Relaxed structures from a DFT study of an adlayer of atomic C on Si-terminated Mo5Si3(110)

They can include metastable forms and reference structures, such as a clean host or a free molecule. Learned potentials proposed many of the starting structures, and made any amorphous part.

A slab (C12Mo30Si24), relaxed in rev-vdW-DF2 with the first 21 atoms held:
66
Lattice="10.0396 0 0 -0.743 10.012 0 0 0 22.5" pbc="T T F"
Si 9.141 0.834 6
Si 7.344 2.503 6
Si 5.547 4.172 6
Si 3.75 5.84 6
Si 1.953 7.509 6
Si 0.156 9.178 6
Mo 6.842 0.161 7.01
Mo 1.4 1.508 7.01
Mo 3.248 3.498 7.01
Mo 7.846 4.845 7.01
Mo -0.346 6.835 7.01
Mo 4.251 8.183 7.01
Si 4.121 0.834 7.129
Si 0.527 4.172 7.129
Si 6.973 7.509 7.129
Mo 8.93 2.409 8.058
Mo 5.758 2.597 8.058
Mo 5.335 5.746 8.058
Mo 2.164 5.935 8.058
Mo 1.741 9.083 8.058
Mo 8.61 9.272 8.058
Si 0.779 0.855 9.346
Si 7.465 0.855 9.392
Si 3.909 4.137 9.435
Si 7.25 4.2 9.36
Mo 7.868 6.705 9.417
Si 0.255 7.485 9.405
Si 3.524 7.507 9.403
Mo 6.087 8.326 9.418
Mo 4.282 9.998 9.414
Mo 1.473 3.34 9.51
Mo -0.338 4.987 9.501
Mo 3.28 1.615 9.579
Mo 5.37 5.781 10.676
Mo 8.619 9.311 10.709
Mo 5.805 2.699 10.772
Mo 1.536 9.039 10.798
Mo 8.671 2.489 10.937
Mo 2.054 5.89 10.902
C 2.221 3.584 11.528
C 0.059 5.638 11.569
Mo 6.868 0.123 11.823
Si 4.221 0.466 11.788
Mo 1.459 1.457 11.785
Mo 8.031 5.252 11.828
Mo 4.338 7.971 11.777
Si 6.99 7.618 11.858
Si 0.447 3.886 12.085
C 7.309 3.31 12.354
C -0.204 9.598 12.444
Mo -0.262 7.425 12.594
C 2.726 9.014 12.635
C 5.447 1.513 12.687
Si 5.848 4.392 12.697
Si 3.796 5.613 12.745
C -0.165 2.358 12.789
Mo 3.682 2.761 12.793
Si 9.075 0.744 12.997
C 5.77 8.59 12.972
C 8.025 6.7 13.163
Si 2.284 7.246 13.178
C 2.552 1.322 13.547
Si 6.943 1.989 13.735
Si 1.259 9.552 13.673
C 4.431 4.277 13.854
C 0.88 7.787 14.23

A slab (C12Mo30Si24), relaxed in rev-vdW-DF2 with the first 21 atoms held:
66
Lattice="10.0396 0 0 -0.743 10.012 0 0 0 22.5" pbc="T T F"
Si 9.141 0.834 6
Si 7.344 2.503 6
Si 5.547 4.172 6
Si 3.75 5.84 6
Si 1.953 7.509 6
Si 0.156 9.178 6
Mo 6.842 0.161 7.01
Mo 1.4 1.508 7.01
Mo 3.248 3.498 7.01
Mo 7.846 4.845 7.01
Mo -0.346 6.835 7.01
Mo 4.251 8.183 7.01
Si 4.121 0.834 7.129
Si 0.527 4.172 7.129
Si 6.973 7.509 7.129
Mo 8.93 2.409 8.058
Mo 5.758 2.597 8.058
Mo 5.335 5.746 8.058
Mo 2.164 5.935 8.058
Mo 1.741 9.083 8.058
Mo 8.61 9.272 8.058
Si 3.847 4.124 9.296
Si 0.681 0.818 9.36
Mo 3.211 1.64 9.377
Mo 1.287 3.297 9.384
Si 7.225 4.206 9.382
Mo 9.651 5.028 9.389
Si 0.265 7.539 9.393
Si 3.629 7.51 9.361
Mo 5.035 0.076 9.454
Si 7.546 0.867 9.459
Mo 6.098 8.395 9.47
Mo 7.869 6.738 9.607
Mo 2.259 5.604 10.737
Mo 5.246 5.609 10.689
Mo 5.614 2.862 10.757
Mo 1.783 8.966 10.829
C 2.773 3.357 10.851
Mo 8.704 2.583 10.972
Mo 8.881 9.247 10.983
Mo 1.658 1.512 11.571
Mo 4.172 8.32 11.738
Si 6.803 7.508 11.812
Mo 7.074 0.265 11.908
Si 4.21 0.874 11.909
Si 0.411 4.227 11.939
Mo 7.865 4.927 11.874
Mo 0.051 6.818 11.936
C 2.211 7.314 12.293
C 0.782 0.036 12.726
C 5.34 6.765 12.71
C 7.528 8.902 12.735
C 5.121 2.429 12.799
Mo 3.401 3.447 12.833
Si 3.563 6.051 12.78
C 8.206 1.683 12.941
C 4.712 9.734 12.918
C 1.256 2.968 13.125
Si 6.877 2.871 13.202
Si -0.062 1.677 13.397
Si 9.095 8.746 13.559
C 7.181 4.579 13.714
C -0.169 7.156 13.854
Si 5.636 5.468 13.998
Si 1.556 7.869 14.022
C 3.898 4.876 14.152

A slab (C12Mo30Si24), relaxed in rev-vdW-DF2 with the first 21 atoms held:
66
Lattice="10.0396 0 0 -0.743 10.012 0 0 0 22.5" pbc="T T F"
Si 9.141 0.834 6
Si 7.344 2.503 6
Si 5.547 4.172 6
Si 3.75 5.84 6
Si 1.953 7.509 6
Si 0.156 9.178 6
Mo 6.842 0.161 7.01
Mo 1.4 1.508 7.01
Mo 3.248 3.498 7.01
Mo 7.846 4.845 7.01
Mo -0.346 6.835 7.01
Mo 4.251 8.183 7.01
Si 4.121 0.834 7.129
Si 0.527 4.172 7.129
Si 6.973 7.509 7.129
Mo 8.93 2.409 8.058
Mo 5.758 2.597 8.058
Mo 5.335 5.746 8.058
Mo 2.164 5.935 8.058
Mo 1.741 9.083 8.058
Mo 8.61 9.272 8.058
Si 7.258 4.243 9.324
Si 0.249 7.54 9.34
Si 0.667 0.896 9.382
Mo 3.245 1.627 9.38
Mo 1.408 3.336 9.362
Si 3.923 4.098 9.369
Mo -0.349 5.013 9.408
Si 3.623 7.435 9.369
Mo 4.266 10.01 9.444
Si 7.597 0.769 9.49
Mo 6.055 8.319 9.48
Mo 7.861 6.716 9.572
Mo 5.965 2.59 10.608
Mo 5.28 5.545 10.794
Mo 1.589 9.131 10.814
Mo 2.268 5.669 10.923
Mo 8.755 9.21 10.867
Mo 8.849 2.41 11.158
C 2.195 3.648 11.263
Mo 1.743 1.609 11.629
Mo 7.778 4.795 11.813
Mo -0.084 6.819 11.823
Mo 4.006 8.085 11.776
Si 4.181 0.75 11.863
Si 0.317 4.37 11.945
Si 6.715 7.409 11.865
Mo 6.843 0.137 11.962
C 1.949 7.595 12.094
Mo 3.972 3.446 12.208
C 0.109 9.892 12.412
C 5.498 1.987 12.558
C 7.522 8.808 12.677
C 0.422 2.803 12.799
C 5.227 6.645 12.85
C 8.197 1.361 12.936
C 4.557 9.502 13.001
Si 7.054 2.697 13.22
Si 3.439 5.799 13.171
Si 9.902 1.264 13.505
Si 9.117 8.738 13.542
C 7.383 4.409 13.727
Si 5.77 5.164 13.77
C -0.227 7.108 13.852
Si 1.601 7.083 13.86
C 4.182 4.287 13.954

A slab (C13Mo30Si24), relaxed in rev-vdW-DF2 with the first 21 atoms held:
67
Lattice="10.0396 0 0 -0.743 10.012 0 0 0 22.5" pbc="T T F"
Si 9.141 0.834 6
Si 7.344 2.503 6
Si 5.547 4.172 6
Si 3.75 5.84 6
Si 1.953 7.509 6
Si 0.156 9.178 6
Mo 6.842 0.161 7.01
Mo 1.4 1.508 7.01
Mo 3.248 3.498 7.01
Mo 7.846 4.845 7.01
Mo -0.346 6.835 7.01
Mo 4.251 8.183 7.01
Si 4.121 0.834 7.129
Si 0.527 4.172 7.129
Si 6.973 7.509 7.129
Mo 8.93 2.409 8.058
Mo 5.758 2.597 8.058
Mo 5.335 5.746 8.058
Mo 2.164 5.935 8.058
Mo 1.741 9.083 8.058
Mo 8.61 9.272 8.058
Si 0.756 0.885 9.352
Si 3.933 4.12 9.443
Si 7.24 4.201 9.371
Mo 7.862 6.711 9.419
Si 0.241 7.513 9.409
Si 3.534 7.505 9.368
Mo 6.082 8.338 9.414
Mo 4.279 9.987 9.413
Si 7.449 0.858 9.456
Mo 3.274 1.608 9.519
Mo 1.499 3.359 9.52
Mo -0.338 5.003 9.495
Mo 5.359 5.775 10.652
Mo 1.484 9.094 10.823
Mo 8.608 9.348 10.756
Mo 8.696 2.514 10.903
Mo 5.833 2.683 10.851
Mo 2.06 5.919 10.863
C 2.294 3.667 11.555
C 0.072 5.675 11.569
Mo 4.326 7.987 11.735
Si 4.222 0.48 11.758
Mo 1.551 1.522 11.791
Mo 8.048 5.247 11.831
Si 7.059 7.624 11.832
Si 0.501 3.935 12.027
Mo 6.934 0.149 12.134
C 7.322 3.322 12.407
C -0.131 9.627 12.446
Mo -0.259 7.433 12.595
C 2.73 9.025 12.617
C 5.396 1.524 12.718
C -0.11 2.424 12.715
Si 5.861 4.472 12.701
Si 3.757 5.591 12.697
Mo 3.709 2.8 12.853
C 5.751 8.396 12.915
Si 9.305 0.787 13.033
C 8.047 6.687 13.174
Si 2.29 7.257 13.156
C 2.571 1.346 13.579
Si 1.308 9.56 13.694
Si 6.795 2.114 13.801
C 4.446 4.344 13.875
C 7.794 0.626 13.959
C 0.896 7.787 14.224

A slab (C13Mo30Si24), relaxed in rev-vdW-DF2 with the first 21 atoms held:
67
Lattice="10.0396 0 0 -0.743 10.012 0 0 0 22.5" pbc="T T F"
Si 9.141 0.834 6
Si 7.344 2.503 6
Si 5.547 4.172 6
Si 3.75 5.84 6
Si 1.953 7.509 6
Si 0.156 9.178 6
Mo 6.842 0.161 7.01
Mo 1.4 1.508 7.01
Mo 3.248 3.498 7.01
Mo 7.846 4.845 7.01
Mo -0.346 6.835 7.01
Mo 4.251 8.183 7.01
Si 4.121 0.834 7.129
Si 0.527 4.172 7.129
Si 6.973 7.509 7.129
Mo 8.93 2.409 8.058
Mo 5.758 2.597 8.058
Mo 5.335 5.746 8.058
Mo 2.164 5.935 8.058
Mo 1.741 9.083 8.058
Mo 8.61 9.272 8.058
Si 3.859 4.087 9.342
Si 3.639 7.477 9.336
Si 0.674 0.835 9.398
Mo 3.188 1.612 9.447
Mo 1.322 3.287 9.385
Si 7.264 4.183 9.38
Mo 9.657 5.011 9.39
Si 0.267 7.494 9.396
Mo 6.082 8.381 9.448
Mo 5.034 0.064 9.455
Si 7.567 0.861 9.485
Mo 7.864 6.725 9.56
Mo 5.712 2.698 10.683
Mo 5.245 5.602 10.663
Mo 2.266 5.638 10.762
Mo 1.762 8.927 10.819
C 2.635 3.421 10.939
Mo 8.867 9.165 10.9
Mo 8.841 2.511 11.083
Mo 4.182 8.181 11.693
Mo 1.737 1.489 11.767
Mo 7.785 4.963 11.848
Si 6.848 7.508 11.797
Mo 6.88 0.302 11.935
Si 4.218 0.672 11.943
Si 0.308 4.418 11.868
Mo -0.025 6.849 12.049
C 2.186 7.303 12.306
C 0.318 9.656 12.443
C 5.492 2.452 12.63
C 7.547 8.988 12.586
C 0.388 2.803 12.667
Mo 3.713 3.372 12.705
C 5.402 6.727 12.696
Si 3.537 6.031 12.831
C 8.206 1.525 12.96
C 4.655 9.608 12.979
C 3.089 1.581 13.203
Si 7.122 2.902 13.242
Si 9.014 8.986 13.621
C 7.275 4.616 13.749
Si 1.456 8.341 13.741
Si 9.82 1.495 13.8
Si 5.66 5.382 13.922
C -0.224 7.369 13.878
C 3.926 4.812 14.131

A slab (C13Mo30Si24), relaxed in rev-vdW-DF2 with the first 21 atoms held:
67
Lattice="10.0396 0 0 -0.743 10.012 0 0 0 22.5" pbc="T T F"
Si 9.141 0.834 6
Si 7.344 2.503 6
Si 5.547 4.172 6
Si 3.75 5.84 6
Si 1.953 7.509 6
Si 0.156 9.178 6
Mo 6.842 0.161 7.01
Mo 1.4 1.508 7.01
Mo 3.248 3.498 7.01
Mo 7.846 4.845 7.01
Mo -0.346 6.835 7.01
Mo 4.251 8.183 7.01
Si 4.121 0.834 7.129
Si 0.527 4.172 7.129
Si 6.973 7.509 7.129
Mo 8.93 2.409 8.058
Mo 5.758 2.597 8.058
Mo 5.335 5.746 8.058
Mo 2.164 5.935 8.058
Mo 1.741 9.083 8.058
Mo 8.61 9.272 8.058
Si 3.876 4.072 9.347
Si 7.343 4.226 9.329
Si 0.234 7.548 9.338
Si 0.733 0.874 9.358
Mo 3.23 1.606 9.445
Mo 1.376 3.311 9.419
Mo -0.327 5.038 9.415
Si 3.65 7.415 9.412
Si 7.51 0.837 9.47
Mo 7.868 6.717 9.48
Mo 6.064 8.345 9.483
Mo 4.238 9.992 9.547
Mo 5.934 2.771 10.643
Mo 5.319 5.534 10.622
Mo 1.662 8.969 10.794
Mo 8.741 9.299 10.751
Mo 2.3 5.605 10.893
Mo 8.901 2.436 10.994
C 2.737 3.372 10.981
Mo 1.815 1.49 11.785
Mo -0.145 6.867 11.807
Si 7.027 7.494 11.763
Si 0.288 4.417 11.901
Mo 7.756 4.944 11.859
Mo 6.856 0.134 11.963
Mo 4.123 7.74 11.976
C 1.975 7.468 12.119
Si 4.286 0.431 12.164
C 0.133 9.749 12.22
C 5.628 1.952 12.493
C 0.427 2.783 12.644
C 5.825 6.442 12.615
Mo 3.945 3.144 12.654
C 7.596 8.978 12.668
C 8.319 1.392 12.813
Si 7.183 2.724 13.117
C 4.686 9.223 13.065
C 3.118 1.457 13.251
Si 3.329 5.717 13.288
Si 9.181 8.908 13.572
Si 9.898 1.418 13.728
C 7.469 4.362 13.774
Si 5.88 5.16 13.879
Si 1.45 6.879 13.86
C -0.302 7.229 13.885
C 4.265 4.436 14.158
